Relaxed structures from a DFT study of these cases:
- a Ga vacancy with added H near the interface of amorphous Al2O3 on amorphous InGa3Zn2O8
- a Ga vacancy near the interface of amorphous Al2O3 on amorphous InGa3Zn2O8

They can include metastable forms and reference structures, such as a clean host or a free molecule. Learned potentials proposed many of the starting structures, and made any amorphous part.

A periodic cell (Al52Ga29HIn10O158Zn20, charge +2, net moment 2 μB), relaxed in r2SCAN:
270
Lattice="11 0 0 0 11 0 0 0 25.3497" pbc="T T T"
Ga 8.382 3.835 0.201
O 7.868 9.372 0.198
O 0.253 9.905 0.21
In 2.528 3.916 0.381
Zn 3.608 0.727 0.626
Zn 7.565 0.335 0.659
Ga 5.565 5.143 0.911
O 5.907 7.145 0.87
Ga 9.581 9.06 0.891
Ga 3.191 7.292 1.044
O 3.716 5.499 1.103
O 5.801 3.161 1.188
O 8.902 5.387 1.199
In 10.896 6.145 1.19
O 1.385 7.731 1.205
O 9.029 2.732 1.568
O 3.268 10.124 1.635
O 0.394 0.966 1.694
O 3.008 2.336 1.656
Zn 10.988 2.87 1.655
Zn 1.405 9.838 1.821
O 8.989 10.521 2.095
O 6.33 0.393 2.159
O 0.765 4.493 2.342
O 9.833 7.755 2.318
Ga 6.037 2.113 2.643
O 3.928 7.822 2.714
O 6.007 5.431 2.783
Zn 8.329 6.369 2.845
Ga 5.678 7.278 2.774
Ga 10.291 0.376 3.067
Zn 8.765 3.577 3.225
O 7.248 7.94 3.333
Ga 2.834 2.084 3.436
Ga 3.786 9.927 3.352
In 7.31 9.986 3.403
O 0.367 9.837 3.531
O 4.656 2.592 3.906
O 1.072 6.758 3.93
Ga 10.775 8.061 3.901
O 7.246 2.481 4.021
Zn 4.803 4.648 3.985
O 2.81 0.403 4.057
Ga 1.263 4.863 4.096
O 9.979 1.813 4.205
O 8.827 5.125 4.281
O 5.388 9.98 4.282
Zn 2.936 7.147 4.443
O 1.713 2.953 4.565
O 3.123 5.159 4.767
O 2.942 9.035 4.947
O 8.606 10.639 4.924
Zn 1.542 10.41 5.065
Ga 8.3 1.455 5.203
O 4.926 7.305 5.276
Ga 5.534 2.476 5.59
O 10.028 7.956 5.554
Zn 10.833 2.786 5.729
Ga 4.693 9.057 5.723
O 5.948 4.321 5.759
O 0.511 4.672 5.853
O 6.633 1.118 6.189
In 7.976 4.767 6.157
O 8.864 2.751 6.477
In 2.454 3.841 6.53
Zn 4.879 5.918 6.49
Zn 10.712 6.328 6.526
In 9.147 9.526 6.647
O 0.443 10.273 6.587
O 4.098 2.454 6.796
O 7.118 9.136 7.221
O 4.564 10.08 7.229
O 1.397 7.049 7.321
O 0.998 2.351 7.38
O 9.12 5.792 7.469
Ga 6.298 10.765 7.488
Zn 1.548 0.485 7.744
Ga 0.844 8.725 7.655
O 3.64 5.09 7.83
H 3.954 7.89 7.797
O 6.064 6.2 8.018
O 8.801 0.148 8.114
In 8.06 2.133 8.439
O 10.122 8.671 8.382
Ga 4.469 1.903 8.515
O 7.105 3.956 8.684
O 1.916 9.707 8.717
O 6.133 1.151 8.755
Ga 5.4 4.665 8.786
Zn 2.504 6.437 8.825
O 4.022 7.874 8.76
In 6.389 8.011 8.903
O 3.219 0.717 8.986
Ga 0.305 2.733 9.098
Zn 8.787 5.101 9.223
Ga 3.797 9.787 9.161
O 9.595 3.236 9.498
O 0.149 0.916 9.684
O 4.505 3.308 9.744
O 1.549 3.942 9.691
O 5.627 9.763 9.763
Ga 9.554 10.927 9.812
Ga 9.637 7.851 9.922
O 7.872 7.335 10.138
Zn 1.73 0.045 10.355
O 10.06 6.143 10.499
O 1.79 6.992 10.529
O 8.219 1.027 10.586
Zn 6.368 0.296 10.685
Ga 2.946 3.259 10.78
O 5.17 6.139 10.787
O 9.918 9.469 10.942
O 3.017 9.77 11.062
In 0.861 5.296 11.341
O 2.335 1.647 11.432
In 9.164 2.58 11.705
Ga 2.33 8.19 11.833
O 5.693 6.089 11.875
Zn 8.475 6.324 11.877
O 2.926 4.535 12.042
O 5.251 1.063 12.059
O 10.996 3.467 12.115
O 8.195 4.471 12.115
Zn 3.62 0.148 12.404
O 10.249 0.964 12.823
Ga 1.015 1.551 12.773
Ga 10.029 9.243 12.822
O 3.639 7.609 12.873
O 8.587 7.943 12.961
O 0.7 8.366 12.997
O 1.958 0.007 13.401
Ga 6.107 1.929 13.401
O 0.408 5.7 13.366
Zn 4.127 4.462 13.456
O 7.966 2.149 13.583
O 5.935 3.766 13.597
Al 7.817 4.09 13.81
Al 0.138 4.061 13.934
O 6.715 10.26 13.857
O 1.317 2.737 14.066
Ga 7.28 8.58 14.105
Al 0.674 7.122 14.318
O 9.685 10.023 14.464
Ga 9.442 0.963 14.62
O 9.492 3.949 14.607
Al 3.786 7.576 14.585
O 7.545 5.674 14.696
O 4.247 5.78 14.932
O 5.814 7.669 14.968
O 5.513 1.482 15.132
O 3.402 9.323 15.086
Al 2.055 10.51 15.07
O 2.149 6.867 15.193
Al 6.489 0.018 15.408
O 10.32 7.348 15.439
O 3.283 3.515 15.499
Al 5.92 5.83 15.527
Al 1.594 2.565 15.81
O 0.843 4.34 15.828
Al 2.584 5.196 15.797
Al 8.743 6.529 15.79
O 10.553 1.897 15.93
O 8.142 8.31 15.907
O 8.116 0.437 15.965
O 2.38 0.975 16
Al 10.008 9.07 16.004
O 0.745 9.711 15.993
Al 4.782 2.818 16.133
Al 9.841 3.556 16.39
O 5.875 4.207 16.419
O 5.761 9.876 16.497
Al 4.104 9.415 16.695
Al 6.424 8.211 16.785
O 9.048 5.189 16.917
O 8.139 2.91 17
O 6.824 6.416 17.095
O 4.343 7.739 17.132
Al 7.364 4.459 17.363
Al 8.075 1.263 17.527
O 4.411 2.034 17.64
O 2.703 5.383 17.551
O 1.667 2.613 17.737
Al 1.264 9.678 17.715
O 3.002 10.245 17.657
Al 2.806 1.076 17.882
O 10.258 9.157 18.003
Al 3.037 7.037 18.13
O 10.428 3.499 18.177
O 1.54 8.005 18.159
O 6.621 0.654 18.311
Al 1.343 4.385 18.303
O 6.965 8.58 18.435
O 1.006 0.244 18.541
O 9.466 0.852 18.518
Al 0.037 1.835 18.5
O 0.252 5.758 18.538
Al 9.592 5.089 18.904
Al 7.382 6.883 18.92
Al 10.901 7.46 18.888
O 9.133 6.915 19.004
O 7.602 4.861 19.07
Al 5.235 1.622 19.184
Al 9.556 10.259 19.319
Al 6.487 10.114 19.355
O 3.512 0.989 19.642
O 4.864 9.39 19.69
O 3.559 6.848 19.782
O 2.019 4.277 20.035
O 6.053 2.984 20.099
O 6.073 6.508 20.072
O 0.603 1.919 20.212
O 8.061 10.082 20.214
Al 1.109 0.168 20.436
Al 6.253 4.765 20.506
O 5.828 0.529 20.606
O 9.887 4.739 20.63
O 0.321 7.525 20.612
O 2.247 9.767 20.575
Al 5.018 7.874 20.668
O 10.571 10.316 20.722
Al 3.909 10.538 20.654
Al 3.046 5.534 20.813
Al 1.427 3.056 21.207
Al 6.662 1.893 21.445
O 4.486 4.682 21.421
Al 0.151 5.857 21.481
Al 1.85 8.167 21.506
O 6.346 8.585 21.694
O 8.346 2.368 21.943
O 1.889 6.263 21.916
O 3.697 8.161 21.926
Al 7.711 9.583 21.884
O 7.289 4.913 22.011
Al 8.986 4.247 22.114
O 1.12 0.415 22.238
O 2.8 2.471 22.227
O 0.51 3.988 22.354
Al 10.739 10.188 22.543
O 4.032 10.939 22.47
Al 4.23 3.427 22.651
O 9.896 6.049 22.72
O 9.214 9.072 22.684
O 5.724 2.499 22.823
O 7.21 0.084 22.866
Al 2.592 0.838 23.009
O 0.912 8.832 23.004
Al 8.53 1.353 23.412
Al 6.673 5.758 23.447
Al 9.342 7.483 23.489
Al 4.265 7.902 23.542
Al 5.481 10.773 23.522
O 5.116 6.414 23.643
O 10.047 0.502 23.822
O 9.342 3.808 23.918
Al 0.105 3.992 24.028
O 7.692 7.101 24
O 5.426 9.132 24.215
O 4.125 3.503 24.417
O 2.162 0.58 24.664
Al 5.789 2.597 24.73
O 2.909 7.995 24.674
Al 1.084 8.394 24.749
O 7.613 1.935 24.83
O 6.715 4.535 24.798
O 5.203 0.872 24.878
O 0.982 5.187 24.98
O 10.318 7.687 24.961
Al 6.693 8.174 25.017
O 0.578 2.624 25.053
Al 0.44 0.773 25.151

A periodic cell (Al52Ga29HIn10O158Zn20, charge +1, net moment 1 μB), relaxed in r2SCAN:
270
Lattice="11 0 0 0 11 0 0 0 25.3497" pbc="T T T"
Ga 8.367 3.852 0.177
O 7.837 9.374 0.224
O 0.292 9.877 0.255
In 2.541 3.892 0.443
Zn 7.52 0.345 0.707
Zn 3.621 0.634 0.697
O 5.607 7.179 0.731
Ga 9.577 9.08 0.88
Ga 5.559 5.243 1.038
Ga 3.463 7.327 1.049
O 8.936 5.403 1.127
O 5.806 3.215 1.234
O 3.696 5.451 1.192
In 10.965 6.168 1.213
O 1.517 7.694 1.2
O 9.036 2.734 1.516
Zn 10.98 2.84 1.62
O 0.399 0.958 1.72
O 3.023 2.264 1.694
O 3.318 10.042 1.747
Zn 1.456 9.654 1.872
O 8.97 10.53 2.104
O 6.278 0.398 2.237
O 0.769 4.448 2.296
O 9.831 7.774 2.27
Ga 6.026 2.148 2.673
Zn 8.242 6.367 2.679
O 5.983 5.539 2.908
O 3.921 7.755 2.88
Ga 10.298 0.348 3.077
Zn 8.802 3.585 3.164
O 7.268 7.929 3.218
In 7.267 9.965 3.424
Ga 2.837 1.993 3.476
Ga 3.841 9.78 3.486
Ga 5.607 7.313 3.582
O 0.366 9.8 3.557
O 4.642 2.598 3.932
O 0.893 6.712 3.893
Ga 10.645 8.057 3.913
O 7.293 2.549 3.968
Zn 4.726 4.643 4.011
O 2.916 0.315 4.149
Ga 1.19 4.803 4.055
O 9.96 1.8 4.201
O 8.86 5.179 4.153
Zn 2.726 7.107 4.423
O 5.421 9.56 4.396
O 1.689 2.898 4.557
O 3.011 5.177 4.678
O 8.583 10.648 4.908
O 2.933 8.88 5.131
Zn 1.582 10.332 5.076
Ga 8.265 1.477 5.17
O 5.134 7.113 5.413
Ga 5.463 2.488 5.635
O 9.921 7.974 5.575
Zn 10.818 2.725 5.716
O 5.954 4.3 5.789
O 0.391 4.646 5.78
In 7.99 4.771 5.971
O 6.6 1.122 6.083
Ga 4.59 8.793 6.106
O 8.796 2.78 6.473
In 2.355 3.911 6.521
Zn 10.632 6.305 6.504
In 9.004 9.518 6.638
O 0.44 10.35 6.572
O 4.016 2.519 6.779
Zn 4.887 5.762 6.776
O 4.516 10.419 7.043
O 6.99 9.119 7.223
O 0.975 2.357 7.333
O 9.007 5.764 7.422
O 1.172 7.116 7.361
Ga 6.29 10.83 7.442
Ga 0.762 8.82 7.63
Zn 1.61 0.523 7.667
O 3.356 5.178 7.754
O 8.694 0.181 8.04
O 4.171 8.059 8.025
O 6.032 5.978 8.322
Ga 4.427 2.009 8.483
In 8.081 2.184 8.461
O 10.056 8.907 8.451
Zn 2.66 6.761 8.616
O 6.117 1.272 8.681
O 1.958 9.67 8.698
Ga 3.842 9.829 8.781
O 3.176 0.79 8.937
In 6.233 7.944 8.936
Ga 0.38 2.645 9.085
Zn 8.911 5.061 9.202
O 7.32 3.872 9.411
O 9.71 3.19 9.464
Ga 5.731 4.693 9.55
O 0.181 0.824 9.613
O 5.549 9.837 9.64
O 1.562 3.869 9.718
Ga 9.567 10.864 9.697
O 4.489 3.323 9.797
Ga 9.612 7.909 9.915
O 7.856 7.466 10.159
Zn 1.796 0.003 10.302
O 10.098 6.196 10.421
O 8.244 0.982 10.535
O 1.947 7.001 10.493
Zn 6.331 0.349 10.588
Ga 2.935 3.24 10.815
O 5.256 7.01 11.007
O 9.963 9.485 10.965
O 3.011 9.765 11.138
In 0.893 5.307 11.243
O 5.423 5.712 11.23
O 2.333 1.619 11.442
In 9.155 2.584 11.632
Zn 8.426 6.357 11.789
Ga 2.228 8.259 11.797
O 5.271 1.066 12.05
O 10.993 3.458 12.086
O 2.896 4.54 12.061
O 8.273 4.516 12.133
Zn 3.611 0.173 12.396
H 4.367 7.51 12.38
O 10.235 0.944 12.818
Ga 1 1.532 12.767
Ga 10.04 9.287 12.82
O 3.601 7.649 12.979
O 8.626 7.936 12.971
O 0.721 8.365 13.004
Zn 4.327 4.674 13.218
O 0.434 5.694 13.299
O 1.945 0.011 13.429
Ga 6.123 1.944 13.385
O 7.985 2.162 13.568
O 5.987 3.787 13.559
Al 7.855 4.104 13.793
Al 0.139 4.054 13.87
O 6.719 10.241 13.865
O 1.3 2.724 14.062
Ga 7.321 8.577 14.094
Al 0.684 7.088 14.287
O 9.702 10.017 14.484
Ga 9.442 0.972 14.612
O 9.512 3.981 14.607
O 7.555 5.675 14.703
Al 3.815 7.575 14.815
O 4.279 5.757 14.896
O 5.844 7.668 14.97
O 5.515 1.485 15.115
O 3.422 9.358 15.095
Al 2.058 10.52 15.088
O 2.157 6.83 15.162
Al 6.484 0.019 15.403
O 10.36 7.334 15.425
Al 5.939 5.812 15.541
O 3.256 3.484 15.561
Al 8.801 6.496 15.742
Al 1.59 2.559 15.808
O 0.825 4.334 15.824
Al 2.581 5.144 15.769
O 10.549 1.894 15.926
O 8.19 8.28 15.907
O 8.109 0.438 15.959
O 2.376 0.971 16.028
Al 10.043 9.056 16.012
O 0.764 9.699 16.015
Al 4.77 2.808 16.134
Al 9.867 3.565 16.381
O 5.884 4.187 16.414
O 5.781 9.853 16.501
Al 4.116 9.437 16.723
Al 6.532 8.223 16.764
O 9.043 5.195 16.918
O 8.155 2.905 16.997
O 4.186 7.699 16.963
O 6.773 6.417 17.115
Al 7.37 4.443 17.365
Al 8.076 1.258 17.528
O 2.67 5.369 17.527
O 4.428 2.013 17.646
Al 1.266 9.684 17.743
O 3.002 10.248 17.683
O 1.654 2.605 17.753
Al 2.807 1.086 17.903
O 10.246 9.159 18.011
Al 2.979 7.015 18.106
O 10.431 3.506 18.182
O 1.51 8.006 18.181
O 6.631 0.634 18.32
Al 1.32 4.381 18.3
O 6.957 8.564 18.444
O 9.47 0.86 18.521
Al 0.038 1.84 18.516
O 0.238 5.766 18.544
O 0.996 0.244 18.566
Al 9.584 5.088 18.922
Al 7.363 6.857 18.932
Al 10.876 7.461 18.914
O 9.114 6.909 19.022
O 7.602 4.848 19.07
Al 5.248 1.603 19.197
Al 9.566 10.274 19.331
Al 6.485 10.093 19.392
O 4.834 9.381 19.641
O 3.514 0.991 19.655
O 3.564 6.83 19.738
O 2.004 4.278 20.027
O 6.082 2.948 20.116
O 6.059 6.478 20.079
O 0.592 1.924 20.234
O 8.075 10.096 20.217
Al 1.096 0.177 20.468
Al 6.237 4.736 20.531
O 5.821 0.496 20.613
O 9.886 4.735 20.644
O 0.299 7.528 20.635
Al 5.01 7.866 20.64
O 2.227 9.777 20.576
O 10.564 10.318 20.749
Al 3.902 10.523 20.662
Al 3.048 5.529 20.794
Al 1.426 3.066 21.216
O 4.466 4.624 21.376
Al 6.668 1.851 21.479
Al 0.145 5.855 21.514
Al 1.839 8.178 21.514
O 6.358 8.618 21.598
O 1.9 6.275 21.899
O 3.692 8.204 21.882
Al 7.718 9.594 21.889
O 8.351 2.359 21.956
O 7.285 4.898 22.027
Al 8.978 4.237 22.124
O 2.784 2.466 22.242
O 1.111 0.414 22.27
O 0.523 4.014 22.362
O 4.029 10.956 22.475
Al 10.735 10.177 22.579
Al 4.22 3.417 22.662
O 9.867 6.046 22.736
O 9.203 9.062 22.709
O 5.712 2.482 22.84
O 7.208 0.112 22.853
Al 2.588 0.837 23.039
O 0.928 8.829 23.023
Al 8.546 1.374 23.45
O 5.089 6.392 23.415
Al 6.657 5.76 23.458
Al 9.322 7.473 23.532
Al 4.283 7.903 23.491
Al 5.478 10.811 23.532
O 10.043 0.476 23.864
O 9.357 3.758 23.909
Al 0.125 3.957 24.043
O 7.659 7.111 24.047
O 5.45 9.145 24.143
O 4.104 3.484 24.427
O 2.196 0.524 24.696
O 2.971 7.996 24.662
O 7.586 1.94 24.847
Al 5.762 2.627 24.773
O 6.688 4.568 24.83
Al 1.15 8.367 24.77
O 5.208 0.87 24.924
O 0.614 2.577 25.038
O 0.987 5.154 24.99
O 10.35 7.689 24.966
Al 6.637 8.189 25.061
Al 0.476 0.728 25.199

A periodic cell (Al52Ga29HIn10O158Zn20, charge +1, net moment 1 μB), relaxed in r2SCAN:
270
Lattice="11 0 0 0 11 0 0 0 25.3497" pbc="T T T"
Ga 8.374 3.856 0.187
O 7.85 9.37 0.237
O 0.301 9.884 0.265
In 2.549 3.895 0.434
Zn 7.537 0.345 0.699
Zn 3.63 0.64 0.692
O 5.625 7.179 0.749
Ga 9.591 9.081 0.89
Ga 5.565 5.237 1.027
Ga 3.465 7.329 1.049
O 8.948 5.41 1.127
O 5.813 3.207 1.232
O 3.703 5.454 1.188
In 10.974 6.172 1.208
O 1.523 7.7 1.205
O 9.037 2.74 1.53
Zn 10.983 2.851 1.628
O 0.405 0.968 1.734
O 3.026 2.272 1.688
O 3.327 10.044 1.736
Zn 1.465 9.666 1.881
O 8.99 10.533 2.112
O 6.29 0.39 2.218
O 0.772 4.461 2.305
O 9.85 7.776 2.285
Ga 6.031 2.134 2.668
Zn 8.269 6.361 2.691
O 5.992 5.515 2.897
O 3.935 7.762 2.871
Ga 10.31 0.355 3.096
Zn 8.799 3.561 3.195
O 7.282 7.922 3.222
In 7.285 9.963 3.408
Ga 2.834 1.998 3.469
Ga 5.62 7.286 3.533
Ga 3.856 9.789 3.473
O 0.385 9.811 3.574
O 4.645 2.578 3.928
O 0.927 6.725 3.917
Ga 10.676 8.065 3.92
O 7.286 2.515 3.983
Zn 4.74 4.616 4.006
O 2.92 0.32 4.131
Ga 1.207 4.815 4.059
O 9.957 1.802 4.227
O 8.848 5.164 4.172
Zn 2.765 7.119 4.439
O 5.441 9.614 4.381
O 1.694 2.906 4.558
O 3.033 5.179 4.69
O 8.592 10.641 4.912
O 2.977 8.896 5.129
Zn 1.619 10.336 5.093
Ga 8.258 1.463 5.205
O 5.154 7.131 5.371
Ga 5.461 2.45 5.636
O 9.955 7.979 5.588
Zn 10.81 2.747 5.732
O 5.933 4.275 5.776
O 0.406 4.654 5.784
In 7.955 4.776 5.985
O 6.613 1.122 6.149
Ga 4.678 8.841 6.064
O 8.793 2.783 6.499
In 2.364 3.91 6.52
Zn 10.631 6.296 6.513
In 8.953 9.479 6.623
O 0.492 10.363 6.599
Zn 4.86 5.789 6.716
O 3.994 2.497 6.764
O 4.538 10.444 7.042
O 6.931 9.077 7.142
O 0.964 2.39 7.366
O 8.997 5.768 7.419
O 1.153 7.104 7.409
Ga 0.76 8.82 7.635
Ga 6.321 10.818 7.556
Zn 1.577 0.541 7.717
O 3.386 5.165 7.766
O 4.181 8.046 7.998
O 8.558 0.134 8.052
O 6.092 5.943 8.21
O 10.038 8.948 8.437
Ga 4.387 1.974 8.463
In 8.045 2.196 8.473
Zn 2.663 6.746 8.632
O 6.086 1.323 8.725
Ga 3.842 9.816 8.733
O 1.965 9.582 8.77
In 6.221 7.921 8.862
O 3.138 0.761 8.954
Ga 0.35 2.629 9.117
Zn 8.848 5.066 9.194
Ga 5.661 4.685 9.435
O 9.683 3.198 9.478
O 7.272 3.876 9.455
O 5.592 9.889 9.544
O 0.158 0.78 9.571
Ga 9.518 10.861 9.697
O 4.425 3.318 9.773
O 1.543 3.849 9.79
Ga 9.588 7.952 9.899
O 7.823 7.541 10.137
Zn 1.738 10.839 10.343
O 10.052 6.231 10.357
O 8.218 0.989 10.529
O 2.03 6.824 10.544
Zn 6.278 0.388 10.639
Ga 2.912 3.11 10.796
O 5.143 7.088 10.77
O 5.217 5.791 11.03
O 9.976 9.494 10.977
In 0.736 5.295 11.209
O 3.012 9.668 11.234
O 2.216 1.534 11.41
In 9.058 2.618 11.654
Zn 8.33 6.44 11.745
Ga 2.439 8.051 11.875
O 5.136 1.163 12.025
O 10.94 3.46 12.09
O 8.297 4.627 12.106
O 2.979 4.18 12.316
Zn 3.555 0.129 12.419
Ga 0.93 1.516 12.777
Ga 10.083 9.186 12.831
O 10.147 1.038 12.891
Zn 4.411 5.374 13.008
O 3.61 7.263 13.038
O 8.616 7.94 12.966
O 0.753 8.292 13.005
H 2.556 3.663 13.053
Ga 5.921 2.231 13.286
O 0.523 5.647 13.307
O 1.855 0.012 13.445
O 7.777 2.322 13.398
O 5.883 4.08 13.483
Al 7.813 4.181 13.741
O 6.726 10.235 13.763
Al 0.101 4.043 13.89
O 1.386 2.779 13.996
Ga 7.294 8.575 14.079
Al 0.703 7.053 14.312
O 9.769 9.983 14.484
O 9.476 3.918 14.588
Ga 9.534 0.895 14.677
O 7.576 5.704 14.712
Al 3.775 7.545 14.799
O 5.48 1.571 15.017
O 5.847 7.661 14.964
O 3.405 9.344 15.044
O 4.251 5.767 15.059
Al 2.032 10.504 15.09
Al 6.468 0.09 15.249
O 2.117 6.837 15.285
O 10.342 7.302 15.422
Al 5.947 5.791 15.538
O 3.223 3.482 15.618
Al 1.595 2.56 15.803
O 0.783 4.306 15.816
Al 2.607 5.155 15.821
Al 8.759 6.523 15.8
O 8.091 0.499 15.87
O 10.622 1.886 15.913
O 8.189 8.318 15.904
O 2.374 0.965 16.007
Al 10.06 9.016 16.021
O 0.771 9.68 16.04
Al 4.76 2.827 16.128
Al 9.893 3.572 16.375
O 5.919 4.166 16.414
O 5.792 9.918 16.396
Al 6.493 8.251 16.73
Al 4.135 9.478 16.661
O 9.058 5.181 16.919
O 8.196 2.888 17.007
O 4.247 7.763 17.012
O 6.819 6.431 17.092
Al 7.398 4.415 17.364
Al 8.076 1.237 17.496
O 4.447 1.997 17.629
O 2.676 5.372 17.576
O 3.023 10.255 17.658
O 1.665 2.598 17.761
Al 1.294 9.676 17.758
Al 2.821 1.088 17.894
O 10.259 9.138 18.02
Al 3.017 7.036 18.114
O 10.445 3.498 18.189
O 1.534 8.005 18.206
O 6.644 0.627 18.309
Al 1.327 4.375 18.331
O 6.944 8.588 18.408
O 9.482 0.825 18.474
Al 0.049 1.83 18.514
O 1.012 0.236 18.57
O 0.241 5.761 18.556
Al 9.585 5.087 18.922
Al 7.364 6.878 18.899
Al 10.889 7.458 18.918
O 9.115 6.913 19.005
O 7.61 4.844 19.064
Al 5.262 1.604 19.188
Al 9.57 10.256 19.327
Al 6.493 10.1 19.381
O 3.532 0.991 19.647
O 4.852 9.387 19.667
O 3.581 6.836 19.755
O 2.01 4.271 20.048
O 6.087 2.959 20.106
O 6.077 6.491 20.063
O 0.592 1.92 20.235
O 8.079 10.072 20.214
Al 1.1 0.175 20.469
Al 6.255 4.749 20.518
O 5.845 0.508 20.608
O 9.887 4.743 20.647
O 0.3 7.532 20.642
O 2.235 9.778 20.577
Al 5.021 7.867 20.652
O 10.564 10.323 20.75
Al 3.908 10.527 20.663
Al 3.056 5.53 20.8
Al 1.426 3.058 21.226
O 4.48 4.633 21.378
Al 6.677 1.869 21.47
Al 0.148 5.858 21.514
Al 1.847 8.177 21.518
O 6.364 8.598 21.633
O 1.903 6.274 21.901
O 3.696 8.204 21.893
Al 7.723 9.585 21.892
O 8.36 2.361 21.957
O 7.293 4.904 22.025
Al 8.987 4.242 22.129
O 2.792 2.468 22.246
O 1.119 0.415 22.27
O 0.516 4.004 22.366
O 4.04 10.958 22.473
Al 10.741 10.179 22.581
Al 4.231 3.422 22.659
O 9.877 6.048 22.744
O 9.213 9.061 22.712
O 5.724 2.487 22.836
O 7.22 0.102 22.86
Al 2.596 0.837 23.04
O 0.936 8.834 23.028
Al 8.55 1.368 23.446
O 5.096 6.393 23.437
Al 6.666 5.763 23.458
Al 9.331 7.475 23.538
Al 4.294 7.907 23.498
Al 5.489 10.808 23.532
O 10.05 0.477 23.866
O 9.357 3.766 23.917
Al 0.125 3.96 24.048
O 7.67 7.11 24.055
O 5.456 9.148 24.16
O 4.116 3.489 24.424
O 2.198 0.532 24.697
O 2.978 7.999 24.666
O 7.596 1.939 24.847
Al 5.772 2.625 24.77
O 6.697 4.567 24.831
Al 1.159 8.376 24.775
O 5.211 0.874 24.916
O 0.611 2.582 25.047
O 0.996 5.155 24.989
O 10.359 7.695 24.972
Al 6.647 8.188 25.07
Al 0.481 0.735 25.206
